Relaxed structures from a DFT study of these cases:
- bis(cyclopentadienyl)dihydridomolybdenum adsorbed on a full inhibitor layer of acetic acid (bound by AcOH → C2H3O* + O* + ½ H2; 3.9 per nm²) on bare Mo(110)
- the reaction MoCp2H2 → MoH(C5H5)2* + H* (MoCp2H2 = bis(cyclopentadienyl)dihydridomolybdenum) at a full inhibitor layer of acetic acid (bound by AcOH → C2H3O* + O* + ½ H2; 3.9 per nm²) on bare Mo(110)
- bis(cyclopentadienyl)dihydridomolybdenum adsorbed on a full inhibitor layer of acetic acid (bound by AcOH → C2H3O* + O* + ½ H2; 3.9 per nm²), less one molecule per cell, on bare Mo(110)
- the reaction [O]* + MoCp2H2 → H* + [O]MoH(C5H5)2 (MoCp2H2 = bis(cyclopentadienyl)dihydridomolybdenum) at a full inhibitor layer of acetic acid (bound by AcOH → C2H3O* + O* + ½ H2; 3.9 per nm²), less one molecule per cell, on bare Mo(110)
- the reaction MoCp2H2 → MoH(C5H5)2* + H* (MoCp2H2 = bis(cyclopentadienyl)dihydridomolybdenum) at a full inhibitor layer of acetic acid (bound by AcOH → C2H3O* + O* + ½ H2; 3.9 per nm²), less one molecule per cell, on bare Mo(110)
- the reaction MoCp2H2 → C10H11Mo* + H* (by C-H scission; MoCp2H2 = bis(cyclopentadienyl)dihydridomolybdenum) at a full inhibitor layer of acetic acid (bound by AcOH → C2H3O* + O* + ½ H2; 3.9 per nm²), less one molecule per cell, on bare Mo(110)

They can include metastable forms and reference structures, such as a clean host or a free molecule. Learned potentials proposed many of the starting structures, and made any amorphous part.

A slab (C20H27Mo89O10), relaxed in r2SCAN+rVV10 with the first 44 atoms held:
146
Lattice="12.9631 0 0 -6.1003 11.8623 0 0 0 27.5" pbc="T T F"
Mo 6.482 0 6
Mo 9.15 0.539 6
Mo 11.819 1.078 6
Mo 1.525 1.618 6
Mo 4.194 2.157 6
Mo 6.863 2.696 6
Mo 9.532 3.235 6
Mo -0.762 3.774 6
Mo 1.906 4.314 6
Mo 4.575 4.853 6
Mo 7.244 5.392 6
Mo -3.05 5.931 6
Mo -0.381 6.47 6
Mo 2.288 7.01 6
Mo 4.957 7.549 6
Mo 7.625 8.088 6
Mo -2.669 8.627 6
Mo 0 9.166 6
Mo 2.669 9.706 6
Mo 5.338 10.245 6
Mo -4.957 10.784 6
Mo -2.288 11.323 6
Mo 0 0 8.223
Mo 2.669 0.539 8.223
Mo 5.338 1.078 8.223
Mo 8.007 1.618 8.223
Mo 10.676 2.157 8.223
Mo 0.381 2.696 8.223
Mo 3.05 3.235 8.223
Mo 5.719 3.774 8.223
Mo 8.388 4.314 8.223
Mo -1.906 4.853 8.223
Mo 0.763 5.392 8.223
Mo 3.431 5.931 8.223
Mo 6.1 6.47 8.223
Mo 8.769 7.01 8.223
Mo -1.525 7.549 8.223
Mo 1.144 8.088 8.223
Mo 3.813 8.627 8.223
Mo 6.482 9.166 8.223
Mo -3.813 9.706 8.223
Mo -1.144 10.245 8.223
Mo 1.525 10.784 8.223
Mo 4.194 11.323 8.223
Mo 1.534 1.619 10.437
Mo 6.842 2.715 10.441
Mo 1.888 4.322 10.433
Mo 4.591 4.843 10.43
Mo 9.894 5.918 10.44
Mo 0.025 9.132 10.362
Mo -4.912 10.778 10.439
Mo 0.386 11.825 10.402
Mo 9.154 0.578 10.507
Mo 11.803 1.076 10.491
Mo 4.172 2.155 10.451
Mo 9.501 3.259 10.499
Mo -0.764 3.746 10.472
Mo 7.254 5.419 10.452
Mo -0.374 6.467 10.477
Mo 2.331 7.022 10.471
Mo 4.985 7.537 10.485
Mo 7.617 8.097 10.454
Mo -2.645 8.621 10.484
Mo 2.704 9.712 10.489
Mo 5.332 10.272 10.473
Mo -2.286 11.329 10.471
Mo 1.455 10.731 12.529
Mo 0.017 0.054 12.578
Mo 5.358 1.063 12.613
Mo 7.925 1.599 12.632
Mo 3.072 3.251 12.595
Mo 5.721 3.798 12.598
Mo 0.78 5.389 12.589
Mo 3.396 5.884 12.627
Mo -1.491 7.591 12.602
Mo 6.611 9.197 12.622
Mo -1.097 10.236 12.628
Mo 0.29 2.736 12.657
Mo 8.392 4.268 12.666
Mo -1.847 4.917 12.667
Mo 6.01 6.467 12.67
Mo 8.833 7.033 12.736
Mo 1.126 8.067 12.731
Mo 3.852 8.73 12.702
Mo -3.855 9.758 12.691
Mo 2.646 0.605 12.753
Mo 10.671 2.176 12.793
Mo 4.178 11.25 13.021
H 5.922 10.665 13.64
O 8.497 0.073 13.802
O 9.01 2.782 13.858
O -0.29 4.3 13.876
O 1.883 6.534 13.947
O 4.412 7.091 13.911
C 4.6 2.342 14.105
O 7.086 7.645 14.13
C 12.28 1.257 14.209
O 9.485 5.473 14.188
C -2.454 6.422 14.179
O 3.241 2.076 14.309
C 8.159 8.551 14.254
O -3.36 11.076 14.33
C -1.981 11.104 14.295
O 10.94 0.934 14.427
H 1.458 8.859 14.416
H 6.012 3.801 14.926
C 3.821 9.948 14.888
Mo 2.834 7.942 15.208
H 0.953 2.193 15.298
C 5.271 3.036 15.256
H 1.762 10.704 15.425
C -0.028 1.745 15.475
C -1.891 6.683 15.544
H -1.239 7.561 15.536
H 5.636 8.753 15.484
C -1.423 11.439 15.65
H -0.353 11.639 15.611
H 2.951 5.407 15.654
C -4.534 8.816 15.707
C 2.621 10.122 15.701
H -1.285 5.822 15.848
C 4.678 9.167 15.759
H 5.863 2.332 15.85
H 4.549 3.549 15.894
H 5.578 5.976 15.912
H -3.503 9.123 15.866
H -0.668 2.469 15.987
H 4.156 0.437 16.081
H 0.129 0.883 16.136
H 1.389 7.811 16.072
H 7.787 9.625 16.071
H -2.687 6.829 16.278
H 8.215 7.917 16.292
H -1.591 10.585 16.318
C 3.373 6.062 16.422
C 4.814 5.968 16.677
C 4.037 8.876 16.985
C 2.759 9.467 16.951
C 2.754 5.999 17.746
H 2.022 9.433 17.737
H 4.428 8.249 17.771
H 1.687 5.992 17.919
C 5.018 5.912 18.026
H 5.979 5.872 18.522
C 3.737 5.936 18.692
H 3.59 5.905 19.764
